Relaxed structures from a DFT study of a vacancy of Pd in free-standing monolayer PdS2 (pentagonal)

They can include metastable forms and reference structures, such as a clean host or a free molecule. Learned potentials proposed many of the starting structures, and made any amorphous part.

A slab (Pd23S48, charge +2, net moment 4 μB), relaxed in r2SCAN+rVV10:
71
Lattice="16.2222 11.0517 0 -16.2222 11.0517 0 0 0 17" pbc="T T F"
S -6.529 6.749 7.83
S -1.154 6.756 7.821
S 4.28 6.763 7.826
S 9.69 6.757 7.835
S -8.117 9.532 7.822
S -2.729 9.516 7.842
S 2.685 9.534 7.812
S 8.079 9.525 7.823
S -11.868 12.307 7.796
S -6.496 12.274 7.829
S 4.274 12.291 7.843
S 9.671 12.286 7.833
S 8.084 15.049 7.846
S -8.103 15.064 7.823
S -2.738 3.97 7.882
S 2.701 4.001 7.934
S 13.447 9.488 7.874
S -1.127 12.279 7.85
S -2.734 15.03 7.853
S 2.665 15.033 7.883
S -1.137 17.798 7.881
S 4.283 17.794 7.886
S -1.148 1.201 7.963
S -13.541 9.6 8.046
Pd 2.121 6.163 8.445
Pd -0.567 3.383 8.502
Pd 4.874 3.376 8.459
Pd -3.292 6.137 8.489
Pd -8.68 6.153 8.495
Pd 7.54 6.158 8.479
Pd -11.405 8.908 8.495
Pd -5.977 8.905 8.482
Pd -0.577 8.903 8.473
Pd 4.833 8.916 8.465
Pd 10.219 8.911 8.499
Pd -8.65 11.686 8.484
Pd -3.274 11.666 8.502
Pd 2.125 11.671 8.491
Pd 7.524 11.676 8.479
Pd 12.9 11.656 8.507
Pd -5.969 14.431 8.485
Pd -0.584 14.425 8.518
Pd 4.826 14.439 8.509
Pd 10.227 14.437 8.501
Pd -3.29 17.184 8.506
Pd 2.128 17.178 8.545
Pd -0.624 19.966 8.536
S 1.568 2.693 8.959
S -10.823 11.089 9.036
S 5.389 5.545 9.108
S -0.035 5.551 9.104
S -9.233 8.319 9.106
S -3.834 8.292 9.136
S 1.584 8.311 9.102
S 6.984 8.313 9.129
S -0.025 11.051 9.138
S 5.377 11.063 9.13
S 6.979 13.826 9.139
S -9.196 13.854 9.116
S -5.44 16.584 9.148
S 1.547 19.338 9.064
S -3.857 2.758 9.166
S -5.444 5.541 9.153
S 16.116 11.034 9.204
S -5.421 11.056 9.15
S 10.745 11.067 9.156
S -3.829 13.817 9.159
S 1.564 13.807 9.171
S -0.032 16.577 9.162
S 5.404 16.585 9.164
S -3.871 19.329 9.163

A slab (Pd23S48, charge +2, net moment 2 μB), relaxed in r2SCAN+rVV10:
71
Lattice="16.2222 11.0517 0 -16.2222 11.0517 0 0 0 17" pbc="T T F"
S -6.527 6.751 7.821
S -1.152 6.758 7.831
S 4.275 6.759 7.847
S 9.689 6.755 7.833
S -8.117 9.534 7.819
S -2.729 9.516 7.84
S 2.684 9.529 7.815
S 8.076 9.523 7.817
S -11.891 12.309 7.848
S -6.498 12.275 7.833
S -1.128 12.279 7.839
S 4.273 12.287 7.828
S 9.669 12.287 7.818
S -2.734 15.031 7.842
S 8.084 15.048 7.828
S -8.105 15.063 7.835
S -2.735 3.973 7.882
S 13.447 9.491 7.853
S 2.667 15.027 7.852
S -1.137 17.797 7.856
S 4.29 17.787 7.852
S -1.144 1.21 7.969
S 2.694 3.997 7.979
S -13.534 9.599 8.012
Pd -0.57 3.388 8.525
Pd 4.871 3.375 8.496
Pd -3.293 6.138 8.489
Pd -8.679 6.151 8.479
Pd 2.118 6.164 8.472
Pd 7.541 6.158 8.487
Pd -11.404 8.902 8.477
Pd -5.977 8.906 8.48
Pd -0.577 8.906 8.478
Pd 4.832 8.915 8.472
Pd 10.22 8.911 8.485
Pd -8.651 11.685 8.49
Pd -3.273 11.667 8.497
Pd 2.125 11.671 8.482
Pd 7.523 11.676 8.469
Pd 12.901 11.657 8.493
Pd -5.969 14.431 8.488
Pd -0.582 14.427 8.499
Pd 4.826 14.437 8.488
Pd 10.225 14.437 8.489
Pd -3.288 17.186 8.494
Pd 2.135 17.174 8.516
Pd -0.623 19.968 8.513
S 1.56 2.7 9.017
S -10.817 11.077 9.048
S 1.552 19.335 9.016
S -5.446 5.541 9.145
S 5.392 5.546 9.126
S -0.042 5.558 9.126
S -9.235 8.313 9.096
S -3.834 8.294 9.135
S 1.582 8.316 9.114
S 6.985 8.316 9.132
S -0.025 11.058 9.134
S 5.377 11.066 9.122
S 10.746 11.068 9.139
S 6.978 13.827 9.124
S -9.193 13.852 9.131
S -5.435 16.586 9.144
S -0.026 16.58 9.143
S 5.403 16.584 9.141
S -3.868 19.332 9.146
S -3.859 2.757 9.157
S 16.127 11.029 9.185
S -5.419 11.056 9.151
S -3.825 13.819 9.153
S 1.566 13.811 9.151

A slab (Pd23S48, net moment 2 μB), relaxed in r2SCAN+rVV10:
71
Lattice="16.2222 11.0517 0 -16.2222 11.0517 0 0 0 17" pbc="T T F"
S 2.681 4.023 7.85
S -6.542 6.753 7.849
S 4.285 6.773 7.84
S 9.689 6.757 7.845
S -8.141 9.53 7.84
S -2.729 9.514 7.843
S 8.088 9.527 7.845
S -11.997 12.338 7.848
S -1.137 12.274 7.845
S 9.683 12.288 7.849
S 2.678 15.028 7.846
S -2.703 3.974 7.885
S -1.132 6.751 7.851
S -13.589 9.533 7.932
S 2.682 9.525 7.853
S 13.492 9.503 7.859
S -6.54 12.279 7.857
S 4.276 12.284 7.86
S -2.733 15.036 7.859
S -8.127 15.052 7.851
S 8.089 15.05 7.863
S -1.143 17.79 7.867
S 4.254 17.814 7.871
S -1.08 1.189 7.957
Pd -0.534 3.369 8.502
Pd 4.841 3.395 8.467
Pd -3.281 6.137 8.497
Pd -8.692 6.153 8.502
Pd 2.14 6.169 8.489
Pd 7.539 6.155 8.491
Pd -11.439 8.921 8.496
Pd -5.991 8.906 8.491
Pd -0.579 8.907 8.498
Pd 4.834 8.919 8.5
Pd 10.236 8.911 8.494
Pd -8.701 11.684 8.483
Pd -3.285 11.664 8.498
Pd 2.125 11.671 8.501
Pd 7.535 11.678 8.501
Pd 12.951 11.658 8.515
Pd -5.987 14.431 8.504
Pd -0.584 14.423 8.501
Pd 4.829 14.435 8.502
Pd 10.24 14.435 8.508
Pd -3.29 17.187 8.508
Pd 2.11 17.172 8.511
Pd -0.591 19.947 8.532
S -10.893 11.101 9.042
S 1.617 2.757 9.067
S -5.43 5.537 9.149
S -0.004 5.528 9.128
S 5.393 5.551 9.133
S -9.269 8.316 9.114
S -3.84 8.291 9.136
S 6.983 8.305 9.14
S -5.433 11.054 9.15
S -0.026 11.057 9.141
S 10.79 11.063 9.141
S -9.242 13.838 9.139
S 1.568 13.817 9.148
S 5.382 16.592 9.148
S -3.846 19.341 9.147
S 1.569 19.319 9.149
S -3.832 2.759 9.158
S 1.572 8.314 9.154
S 5.387 11.068 9.156
S -3.839 13.815 9.154
S 6.979 13.828 9.156
S -5.439 16.585 9.153
S -0.036 16.569 9.16
S 0.024 22.055 9.151

A slab (Pd23S48), relaxed in r2SCAN+rVV10:
71
Lattice="16.2222 11.0517 0 -16.2222 11.0517 0 0 0 17" pbc="T T F"
S -1.116 1.213 7.77
S -2.724 4.002 7.817
S 8.084 9.516 7.83
S 13.489 9.507 7.772
S 4.267 12.282 7.833
S 9.678 12.284 7.808
S 2.673 15.048 7.841
S 8.087 15.054 7.832
S -1.137 17.803 7.833
S 2.691 3.976 7.889
S 4.274 6.747 7.864
S 9.679 6.747 7.85
S -6.544 6.767 7.873
S -1.129 6.753 7.873
S -8.142 9.53 7.917
S -2.727 9.517 7.894
S 2.675 9.514 7.858
S -6.55 12.278 7.919
S -1.136 12.277 7.885
S -8.142 15.033 7.908
S -2.729 15.038 7.87
S 4.271 17.834 7.855
S -13.525 9.625 7.993
S -12.01 12.273 8.006
Pd -0.56 3.363 8.421
Pd 12.952 11.66 8.427
Pd -0.576 19.985 8.436
Pd -8.692 6.149 8.508
Pd -3.281 6.141 8.501
Pd 2.124 6.137 8.511
Pd 7.531 6.144 8.514
Pd -5.988 8.911 8.547
Pd -0.574 8.902 8.532
Pd 4.828 8.907 8.493
Pd 10.237 8.909 8.467
Pd -3.283 11.669 8.542
Pd 2.125 11.671 8.504
Pd 7.532 11.673 8.468
Pd -5.988 14.432 8.542
Pd -0.578 14.434 8.514
Pd 4.824 14.439 8.475
Pd 10.238 14.431 8.466
Pd -3.282 17.198 8.491
Pd 2.125 17.205 8.488
Pd 4.826 3.358 8.561
Pd -11.413 8.925 8.574
Pd -8.704 11.682 8.578
S 1.555 2.662 8.993
S -16.182 11.071 8.983
S -3.829 2.759 9.092
S -5.428 5.523 9.14
S -0.02 5.504 9.144
S 6.979 8.303 9.137
S 5.385 11.064 9.124
S 10.8 11.063 9.092
S 1.575 13.827 9.149
S 6.975 13.825 9.116
S -0.023 16.596 9.138
S 5.377 16.589 9.132
S -3.83 19.361 9.097
S 1.561 19.368 9.104
S 5.386 5.539 9.17
S -9.251 8.288 9.19
S -3.837 8.287 9.18
S 1.577 8.292 9.164
S -10.862 11.077 9.225
S -5.428 11.058 9.205
S -0.017 11.059 9.174
S -9.241 13.835 9.23
S -3.834 13.827 9.179
S -5.428 16.595 9.157

A slab (Pd23S48, charge +1, net moment 3 μB), relaxed in r2SCAN+rVV10:
71
Lattice="16.2222 11.0517 0 -16.2222 11.0517 0 0 0 17" pbc="T T F"
S -6.529 6.753 7.833
S 9.681 6.753 7.835
S -8.124 9.529 7.83
S 8.079 9.519 7.827
S 13.468 9.506 7.844
S -6.516 12.277 7.844
S -1.13 12.273 7.849
S 4.271 12.278 7.823
S 9.677 12.284 7.822
S -2.733 15.033 7.836
S 2.672 15.028 7.815
S 8.09 15.047 7.823
S -1.139 17.802 7.831
S 4.286 17.8 7.817
S -1.125 1.211 7.945
S -2.722 3.981 7.896
S -1.139 6.753 7.879
S 4.266 6.753 7.886
S -2.723 9.513 7.865
S 2.678 9.516 7.852
S -13.531 9.573 7.916
S -11.926 12.313 7.867
S -8.122 15.054 7.856
S 2.674 3.988 7.982
Pd -0.565 3.385 8.545
Pd 4.85 3.373 8.531
Pd -8.682 6.148 8.473
Pd -3.29 6.141 8.512
Pd 2.118 6.16 8.532
Pd 7.536 6.153 8.501
Pd -11.407 8.906 8.469
Pd -5.981 8.907 8.491
Pd -0.575 8.908 8.518
Pd 4.83 8.911 8.499
Pd 10.226 8.909 8.482
Pd -8.671 11.678 8.491
Pd -3.277 11.667 8.506
Pd 2.125 11.671 8.49
Pd 7.528 11.674 8.467
Pd 12.922 11.663 8.504
Pd -5.977 14.432 8.494
Pd -0.58 14.429 8.482
Pd 4.825 14.434 8.465
Pd 10.231 14.434 8.49
Pd -3.286 17.189 8.481
Pd 2.131 17.182 8.469
Pd -0.599 19.968 8.479
S 1.573 19.35 9.036
S 1.557 2.72 9.111
S -5.444 5.536 9.149
S -9.246 8.305 9.101
S 6.985 8.31 9.142
S -10.841 11.078 9.072
S 5.381 11.069 9.127
S 10.763 11.063 9.135
S -3.829 13.822 9.146
S 1.572 13.823 9.13
S 6.974 13.826 9.112
S -5.432 16.587 9.14
S -0.019 16.585 9.107
S 5.391 16.585 9.112
S -3.854 19.337 9.128
S -3.852 2.76 9.161
S -0.038 5.547 9.185
S 5.393 5.542 9.164
S -3.84 8.295 9.155
S 1.578 8.317 9.173
S 16.169 11.024 9.158
S -5.425 11.057 9.155
S -0.022 11.065 9.155
S -9.214 13.837 9.151

A slab (Pd23S48, charge +1, net moment 1 μB), relaxed in r2SCAN+rVV10:
71
Lattice="16.2222 11.0517 0 -16.2222 11.0517 0 0 0 17" pbc="T T F"
S -11.807 12.308 7.707
S 4.293 6.766 7.837
S 2.689 9.535 7.843
S -2.731 3.965 7.923
S 2.724 4.01 7.906
S -1.153 6.748 7.853
S -6.535 6.753 7.882
S 9.69 6.759 7.881
S -8.116 9.539 7.864
S -2.727 9.513 7.877
S 8.081 9.528 7.872
S 13.455 9.491 7.901
S -6.502 12.279 7.872
S -1.13 12.277 7.876
S 4.273 12.298 7.894
S 9.672 12.287 7.889
S -2.732 15.038 7.892
S 2.67 15.045 7.931
S -8.1 15.064 7.858
S 8.082 15.052 7.899
S -1.148 17.801 7.915
S -1.129 1.167 7.961
S 4.248 17.833 7.986
S -13.582 9.634 8.221
Pd 4.887 3.379 8.429
Pd 2.128 6.159 8.444
Pd -0.553 3.361 8.488
Pd -3.286 6.133 8.533
Pd -8.687 6.16 8.54
Pd 7.541 6.159 8.515
Pd -5.977 8.908 8.524
Pd -0.573 8.897 8.502
Pd 4.834 8.918 8.501
Pd 10.222 8.911 8.54
Pd -8.658 11.69 8.518
Pd -3.274 11.666 8.536
Pd 2.125 11.671 8.527
Pd 7.525 11.678 8.533
Pd -5.97 14.433 8.53
Pd -0.585 14.424 8.549
Pd 10.229 14.437 8.549
Pd -11.428 8.941 8.596
Pd 12.913 11.654 8.552
Pd 4.825 14.445 8.56
Pd -3.295 17.188 8.551
Pd 2.107 17.187 8.61
Pd -0.632 19.961 8.616
S 1.587 2.645 8.85
S -0.014 5.528 9.111
S 5.386 5.543 9.14
S -9.245 8.33 9.139
S 1.586 8.3 9.125
S -10.852 11.13 9.065
S -3.852 2.754 9.207
S -5.438 5.54 9.194
S -3.832 8.292 9.176
S 6.98 8.309 9.17
S -0.024 11.047 9.165
S -5.42 11.058 9.186
S 5.378 11.063 9.178
S 10.759 11.063 9.199
S -3.827 13.818 9.196
S 1.56 13.809 9.205
S 6.977 13.83 9.197
S -9.204 13.859 9.152
S -5.441 16.585 9.194
S -0.054 16.574 9.217
S 5.399 16.593 9.213
S -3.865 19.338 9.204
S 1.517 19.32 9.219
S 16.102 11.036 9.293

A slab (Pd23S48, charge +1, net moment 3 μB), relaxed in HSE06:
71
Lattice="16.2796 11.0471 0 -16.2796 11.0471 0 0 0 17" pbc="T T F"
S -13.642 9.471 7.809
S -8.145 9.524 7.845
S 2.688 15.004 7.847
S 4.262 17.777 7.824
S -6.559 6.746 7.873
S -1.165 6.76 7.902
S 4.276 6.761 7.903
S 9.715 6.753 7.906
S -2.734 9.512 7.907
S 2.704 9.522 7.877
S 8.125 9.518 7.886
S 13.523 9.494 7.876
S -11.994 12.33 7.852
S -6.539 12.27 7.897
S -1.151 12.266 7.894
S 4.28 12.271 7.873
S 9.709 12.281 7.882
S -2.738 15.028 7.903
S 8.129 15.036 7.877
S -8.122 15.065 7.877
S -1.162 17.775 7.883
S -1.118 1.22 8
S -2.723 3.973 7.953
S 2.707 4.021 8.066
Pd -11.483 8.887 8.406
Pd 4.891 3.383 8.494
Pd -8.719 6.146 8.479
Pd -3.305 6.138 8.542
Pd 2.113 6.183 8.531
Pd 7.565 6.159 8.53
Pd -6.008 8.901 8.514
Pd -0.583 8.91 8.531
Pd 4.853 8.914 8.52
Pd 10.271 8.907 8.527
Pd 12.982 11.649 8.532
Pd -8.699 11.682 8.487
Pd -3.295 11.662 8.546
Pd 2.131 11.665 8.516
Pd 7.56 11.671 8.512
Pd -5.994 14.427 8.534
Pd -0.585 14.417 8.52
Pd 4.844 14.424 8.487
Pd 10.271 14.429 8.532
Pd -3.302 17.182 8.534
Pd 2.115 17.155 8.472
Pd -0.598 19.936 8.491
Pd -0.561 3.404 8.592
S -10.884 11.049 8.897
S 1.566 2.731 9.062
S -9.314 8.306 9.067
S 5.409 11.066 9.144
S 10.829 11.061 9.147
S -9.244 13.844 9.119
S 1.572 13.814 9.14
S 6.992 13.826 9.137
S -0.021 16.568 9.139
S 5.405 16.585 9.096
S 1.571 19.309 9.07
S 0.059 22.041 9.052
S -3.866 2.752 9.191
S -5.459 5.539 9.167
S 5.411 5.547 9.159
S -0.043 5.58 9.188
S -3.866 8.291 9.162
S 1.579 8.328 9.159
S 7.005 8.313 9.163
S -5.443 11.047 9.176
S -0.019 11.061 9.16
S -3.851 13.816 9.18
S -5.447 16.579 9.177
S -3.863 19.338 9.157

A slab (Pd23S48, charge +1, net moment 3 μB), relaxed in HSE06:
71
Lattice="16.2796 11.0471 0 -16.2796 11.0471 0 0 0 17" pbc="T T F"
S -1.166 6.76 7.849
S 4.282 6.767 7.845
S -8.15 9.522 7.85
S 2.707 9.529 7.843
S -11.98 12.322 7.831
S -8.117 15.062 7.845
S -2.726 3.97 7.908
S -6.565 6.745 7.864
S 9.721 6.752 7.878
S -13.644 9.468 7.85
S -2.733 9.514 7.878
S 8.129 9.522 7.855
S 13.529 9.486 7.871
S -6.539 12.267 7.88
S -1.148 12.269 7.883
S 4.281 12.28 7.872
S 9.71 12.283 7.865
S -2.733 15.028 7.902
S 2.689 15.01 7.877
S 8.126 15.039 7.879
S -1.155 17.772 7.905
S 4.26 17.779 7.869
S -1.119 1.206 7.962
S 2.717 4.023 7.987
Pd 4.896 3.385 8.447
Pd -11.483 8.891 8.443
Pd -0.558 3.398 8.524
Pd -8.718 6.147 8.494
Pd -3.303 6.136 8.5
Pd 2.118 6.181 8.461
Pd 7.569 6.159 8.49
Pd -6.008 8.899 8.501
Pd -0.58 8.907 8.49
Pd 4.856 8.916 8.48
Pd 10.273 8.907 8.503
Pd 12.983 11.646 8.509
Pd -8.696 11.683 8.484
Pd -3.293 11.66 8.528
Pd 2.132 11.666 8.505
Pd 7.562 11.671 8.496
Pd -5.994 14.425 8.514
Pd -0.584 14.415 8.529
Pd 4.847 14.426 8.506
Pd 10.274 14.429 8.515
Pd -3.301 17.18 8.534
Pd 2.114 17.156 8.517
Pd -0.598 19.934 8.509
S -10.882 11.058 8.909
S 1.572 2.722 8.966
S 0.052 22.048 9.05
S -5.451 5.538 9.145
S -0.036 5.571 9.119
S 5.41 5.551 9.105
S -9.308 8.308 9.086
S -3.861 8.288 9.132
S 1.582 8.32 9.11
S 7.007 8.311 9.123
S -0.018 11.052 9.14
S 5.412 11.06 9.128
S 10.83 11.06 9.128
S 6.999 13.821 9.14
S -9.244 13.852 9.095
S 5.412 16.584 9.129
S 1.566 19.311 9.113
S -3.86 2.751 9.158
S -5.441 11.046 9.158
S -3.853 13.813 9.169
S 1.571 13.806 9.155
S -5.452 16.578 9.158
S -0.025 16.562 9.169
S -3.867 19.336 9.15

A slab (Pd23S48, charge +1, net moment 1 μB), relaxed in HSE06:
71
Lattice="16.2796 11.0471 0 -16.2796 11.0471 0 0 0 17" pbc="T T F"
S -13.639 9.466 7.811
S -8.147 9.522 7.847
S 2.688 15.002 7.843
S 4.263 17.771 7.821
S -2.724 3.975 7.939
S -6.56 6.746 7.868
S -1.165 6.758 7.896
S 4.273 6.759 7.894
S 9.714 6.751 7.898
S -2.734 9.511 7.899
S 2.704 9.519 7.866
S 8.126 9.516 7.876
S 13.526 9.494 7.867
S -12.019 12.322 7.904
S -6.543 12.269 7.893
S -1.152 12.265 7.884
S 4.28 12.268 7.863
S 9.711 12.279 7.873
S -2.738 15.028 7.895
S 8.129 15.034 7.869
S -8.124 15.061 7.875
S -1.16 17.776 7.883
S -1.121 1.225 7.978
S 2.703 4.016 8.066
Pd -11.482 8.88 8.411
Pd 4.887 3.379 8.502
Pd -8.719 6.143 8.477
Pd -3.306 6.138 8.532
Pd 2.111 6.181 8.525
Pd 7.564 6.158 8.522
Pd -6.008 8.9 8.511
Pd -0.583 8.909 8.522
Pd 4.853 8.912 8.508
Pd 10.272 8.905 8.517
Pd 12.986 11.648 8.523
Pd -8.701 11.681 8.491
Pd -3.295 11.661 8.536
Pd 2.131 11.663 8.505
Pd 7.561 11.669 8.503
Pd -5.995 14.427 8.528
Pd -0.585 14.416 8.512
Pd 4.844 14.421 8.48
Pd 10.272 14.427 8.522
Pd -3.301 17.182 8.528
Pd 2.116 17.152 8.473
Pd -0.595 19.938 8.484
Pd -0.564 3.406 8.588
S -10.881 11.039 8.909
S -16.203 11.002 9.01
S 1.56 2.73 9.072
S 5.41 5.547 9.149
S -9.312 8.301 9.071
S 1.58 8.327 9.149
S 5.409 11.063 9.133
S 10.831 11.059 9.138
S -9.244 13.843 9.123
S 1.571 13.81 9.133
S 6.993 13.823 9.129
S -0.021 16.565 9.139
S 5.406 16.58 9.092
S -3.862 19.338 9.149
S 1.571 19.307 9.071
S -3.865 2.752 9.18
S -5.458 5.536 9.158
S -0.046 5.581 9.189
S -3.866 8.291 9.155
S 7.005 8.312 9.153
S -5.443 11.047 9.17
S -0.02 11.06 9.151
S -3.851 13.816 9.171
S -5.447 16.579 9.169

A slab (Pd23S48), relaxed in HSE06:
71
Lattice="16.2796 11.0471 0 -16.2796 11.0471 0 0 0 17" pbc="T T F"
S -1.12 1.214 7.777
S -2.724 4 7.83
S 8.122 9.51 7.843
S 13.55 9.502 7.787
S 9.708 12.278 7.819
S 8.124 15.048 7.847
S 2.708 3.968 7.907
S -1.139 6.747 7.889
S 4.282 6.743 7.876
S 9.707 6.743 7.867
S -6.574 6.763 7.888
S -8.165 9.526 7.937
S -2.73 9.512 7.912
S 2.692 9.51 7.872
S -6.584 12.271 7.94
S -1.148 12.271 7.903
S 4.275 12.277 7.85
S -8.165 15.023 7.927
S -2.732 15.031 7.891
S 2.689 15.043 7.862
S -1.146 17.797 7.857
S 4.278 17.828 7.872
S -13.573 9.629 8.016
S -12.086 12.259 8.055
Pd -0.558 3.362 8.419
Pd 13.002 11.656 8.418
Pd -0.573 19.978 8.437
Pd -8.723 6.146 8.506
Pd -3.292 6.138 8.5
Pd 2.131 6.132 8.507
Pd 7.558 6.141 8.511
Pd -6.01 8.906 8.547
Pd -0.576 8.898 8.53
Pd 4.846 8.903 8.488
Pd 10.276 8.906 8.462
Pd -3.296 11.664 8.543
Pd 2.133 11.666 8.502
Pd 7.561 11.667 8.464
Pd -6.01 14.426 8.544
Pd -0.58 14.428 8.516
Pd 4.842 14.434 8.475
Pd 10.275 14.425 8.461
Pd -3.292 17.191 8.494
Pd 2.134 17.2 8.494
Pd 4.838 3.354 8.565
Pd -11.457 8.922 8.578
Pd -8.737 11.675 8.586
S -16.21 11.073 8.947
S 1.558 2.654 8.978
S -3.848 2.758 9.068
S -5.44 5.521 9.12
S -0.012 5.502 9.127
S 5.412 5.536 9.146
S 1.576 8.288 9.141
S 6.997 8.301 9.114
S 5.413 11.06 9.103
S 10.85 11.06 9.066
S 1.574 13.822 9.133
S 6.994 13.82 9.095
S -5.44 16.589 9.139
S -0.015 16.59 9.126
S 5.402 16.585 9.114
S -3.848 19.356 9.078
S 1.558 19.365 9.091
S -9.293 8.285 9.173
S -3.858 8.284 9.161
S -10.896 11.069 9.223
S -5.442 11.054 9.189
S -0.01 11.054 9.155
S -9.285 13.829 9.216
S -3.856 13.822 9.164

A slab (Pd23S48, net moment 2 μB), relaxed in HSE06:
71
Lattice="16.2796 11.0471 0 -16.2796 11.0471 0 0 0 17" pbc="T T F"
S -13.639 9.481 7.844
S 8.125 9.519 7.836
S 13.548 9.494 7.846
S 9.714 12.285 7.824
S 2.69 15.011 7.837
S 4.255 17.795 7.844
S -2.693 3.98 7.903
S 2.69 4.03 7.9
S -1.139 6.749 7.908
S 9.715 6.747 7.855
S -6.568 6.755 7.873
S 4.292 6.773 7.867
S -8.164 9.529 7.877
S -2.734 9.507 7.901
S 2.696 9.519 7.877
S -6.577 12.27 7.921
S -1.156 12.26 7.881
S 4.28 12.274 7.854
S -12.099 12.352 7.941
S -8.149 15.042 7.889
S -2.742 15.021 7.882
S 8.131 15.049 7.852
S -1.155 17.771 7.866
S -1.078 1.209 8.01
Pd -0.525 3.384 8.549
Pd 4.854 3.404 8.501
Pd -3.29 6.133 8.521
Pd -8.724 6.152 8.483
Pd 2.154 6.176 8.519
Pd 7.567 6.154 8.495
Pd -11.49 8.901 8.451
Pd -6.015 8.903 8.522
Pd -0.581 8.906 8.533
Pd 4.854 8.919 8.496
Pd 10.276 8.906 8.464
Pd 13.004 11.646 8.486
Pd -8.739 11.685 8.512
Pd -3.302 11.658 8.532
Pd 2.133 11.666 8.499
Pd 7.567 11.674 8.467
Pd -6.01 14.426 8.531
Pd -0.589 14.412 8.499
Pd 4.846 14.426 8.468
Pd 10.28 14.429 8.482
Pd -3.302 17.178 8.498
Pd 2.111 17.155 8.479
Pd -0.589 19.928 8.494
S -10.937 11.077 8.988
S -3.851 2.754 9.125
S -5.446 5.529 9.132
S 5.42 5.561 9.129
S -9.322 8.305 9.099
S 7.007 8.31 9.112
S -0.015 11.058 9.144
S 5.421 11.071 9.117
S 10.842 11.061 9.077
S -9.282 13.839 9.149
S 1.569 13.813 9.12
S 6.999 13.824 9.101
S -5.45 16.585 9.137
S -0.028 16.559 9.128
S 5.403 16.582 9.094
S -3.865 19.336 9.105
S 1.574 19.302 9.096
S 0.084 22.027 9.056
S 1.626 2.804 9.153
S 0.011 5.537 9.156
S -3.866 8.283 9.152
S 1.576 8.321 9.161
S -5.449 11.048 9.176
S -3.86 13.813 9.16

A slab (Pd23S48), relaxed in HSE06:
71
Lattice="16.2796 11.0471 0 -16.2796 11.0471 0 0 0 17" pbc="T T F"
S 8.129 9.521 7.843
S 9.716 12.283 7.837
S -2.694 3.978 7.896
S 2.697 4.026 7.871
S -1.136 6.744 7.895
S 9.717 6.75 7.861
S -6.57 6.754 7.869
S 4.291 6.773 7.85
S -13.645 9.51 7.904
S -8.167 9.53 7.875
S -2.733 9.507 7.889
S 2.696 9.521 7.868
S 13.548 9.49 7.858
S -12.09 12.339 7.933
S -6.58 12.271 7.909
S -1.154 12.263 7.884
S 4.28 12.278 7.861
S -8.149 15.042 7.88
S -2.739 15.024 7.894
S 2.688 15.017 7.855
S 8.131 15.048 7.86
S -1.154 17.773 7.892
S 4.252 17.803 7.859
S -1.079 1.201 7.978
Pd -0.523 3.375 8.526
Pd 4.854 3.4 8.485
Pd -3.289 6.132 8.512
Pd -8.726 6.153 8.486
Pd 2.153 6.171 8.501
Pd 7.566 6.154 8.488
Pd -11.491 8.91 8.475
Pd -6.016 8.903 8.512
Pd -0.579 8.902 8.521
Pd 4.853 8.919 8.487
Pd 10.276 8.907 8.477
Pd 13.006 11.645 8.49
Pd -8.741 11.687 8.51
Pd -3.302 11.657 8.525
Pd 2.133 11.666 8.501
Pd 7.567 11.674 8.476
Pd -6.011 14.425 8.525
Pd -0.588 14.413 8.515
Pd 4.845 14.429 8.48
Pd 10.281 14.428 8.486
Pd -3.301 17.178 8.515
Pd 2.112 17.161 8.5
Pd -0.589 19.931 8.516
S -10.935 11.084 9.022
S -3.848 2.755 9.124
S 1.63 2.775 9.097
S -5.444 5.53 9.129
S 0.013 5.529 9.142
S 5.418 5.558 9.111
S -9.32 8.306 9.103
S -3.866 8.284 9.139
S 1.577 8.315 9.146
S 7.004 8.308 9.108
S -0.015 11.054 9.141
S 5.419 11.069 9.118
S 10.845 11.061 9.091
S -9.283 13.841 9.144
S 1.569 13.811 9.134
S 6.998 13.825 9.11
S -5.452 16.582 9.142
S 5.402 16.588 9.105
S -3.865 19.337 9.122
S 1.568 19.306 9.131
S 0.076 22.04 9.066
S -5.451 11.048 9.163
S -3.864 13.81 9.16
S -0.026 16.559 9.152

A slab (Pd23S48, charge +2), relaxed in HSE06:
71
Lattice="16.2796 11.0471 0 -16.2796 11.0471 0 0 0 17" pbc="T T F"
S 2.728 4.054 7.824
S 9.73 6.743 7.824
S 4.286 6.793 7.806
S 13.544 9.449 7.794
S 8.135 9.534 7.768
S 4.274 12.283 7.84
S 9.725 12.301 7.769
S -1.138 6.744 7.911
S -6.565 6.751 7.876
S -13.726 9.461 7.894
S -2.736 9.505 7.922
S 2.685 9.522 7.857
S -8.182 9.568 7.92
S -1.164 12.252 7.927
S -8.143 15.042 7.888
S -2.752 14.999 7.942
S 2.676 15.007 7.854
S 8.134 15.062 7.862
S -1.159 17.745 7.917
S 4.261 17.789 7.852
S -1.023 1.181 8.005
S -2.645 3.969 7.959
S -6.59 12.26 7.98
S -12.183 12.391 8.014
Pd 7.573 6.167 8.444
Pd 4.855 8.932 8.447
Pd 10.282 8.911 8.414
Pd 13.032 11.619 8.413
Pd 7.577 11.683 8.422
Pd -0.467 3.359 8.534
Pd 4.861 3.43 8.473
Pd -3.287 6.125 8.531
Pd -8.729 6.159 8.492
Pd 2.144 6.185 8.484
Pd -11.547 8.924 8.466
Pd -6.027 8.897 8.54
Pd 2.131 11.666 8.507
Pd -0.592 14.399 8.548
Pd 4.841 14.432 8.466
Pd 10.292 14.434 8.474
Pd 2.12 17.146 8.516
Pd -3.309 17.164 8.528
Pd -0.598 19.902 8.501
Pd -0.576 8.898 8.551
Pd -3.313 11.649 8.581
Pd -8.768 11.713 8.578
Pd -6.019 14.422 8.565
S 7.018 8.329 9.039
S -16.111 10.939 8.967
S -10.993 11.106 8.982
S 10.855 11.068 9.01
S -3.833 2.712 9.088
S 1.715 2.822 9.091
S -5.45 5.531 9.148
S 5.425 5.586 9.058
S -9.371 8.318 9.056
S 5.43 11.076 9.078
S 7.001 13.823 9.094
S -5.467 16.591 9.146
S 5.401 16.587 9.107
S -3.872 19.335 9.084
S 0.007 5.538 9.158
S -3.87 8.271 9.157
S 1.591 8.321 9.158
S -5.462 11.035 9.232
S -0.012 11.049 9.173
S -3.873 13.802 9.217
S 1.575 13.811 9.154
S -9.28 13.886 9.182
S -0.027 16.543 9.181
S 1.533 19.28 9.158
